Relaxed crystal structures

LiSmO2 (Pnma), relaxed in r2SCAN:
{"group": "Pbnm", "cell": {"a": 5.344, "b": 11.514, "c": 3.475}, "sites": [["Li", "4c", 0.5958, 0.0637, 0.25], ["Sm", "4c", -0.0451, 0.8594, 0.25], ["O", "4c", 0.7959, 0.1999, 0.25], ["O", "4c", 0.2459, 0.0272, 0.25]]}

Cs2As4O7 (C2), relaxed in r2SCAN:
{"group": "C2", "cell": {"a": 6.725, "b": 6.737, "c": 12.216, "beta": 90.19}, "sites": [["Cs", "4c", 0.2474, 0.819, 0.3899], ["As", "4c", 0.7161, 0.8483, 0.2381], ["As", "4c", 0.1277, 0.9472, 0.105], ["O", "4c", 0.7629, 0.7697, 0.368], ["O", "4c", 0.7922, 0.6337, 0.1528], ["O", "4c", 0.952, 0.9827, 0.2152], ["O", "2a", 0, 0.0887, 0]]}

Cs2As4O7 (C2), relaxed in r2SCAN:
{"group": "C2", "cell": {"a": 6.778, "b": 7.044, "c": 11.676, "beta": 98.63}, "sites": [["Cs", "4c", 0.7315, 0.245, 0.3765], ["As", "4c", 0.7157, 0.7232, 0.2334], ["As", "4c", 0.8193, 0.0931, 0.0728], ["O", "4c", 0.6744, 0.7849, 0.3678], ["O", "4c", 0.4721, 0.7787, 0.1437], ["O", "4c", 0.844, 0.9439, 0.199], ["O", "2a", 0, -0.0281, 0]]}
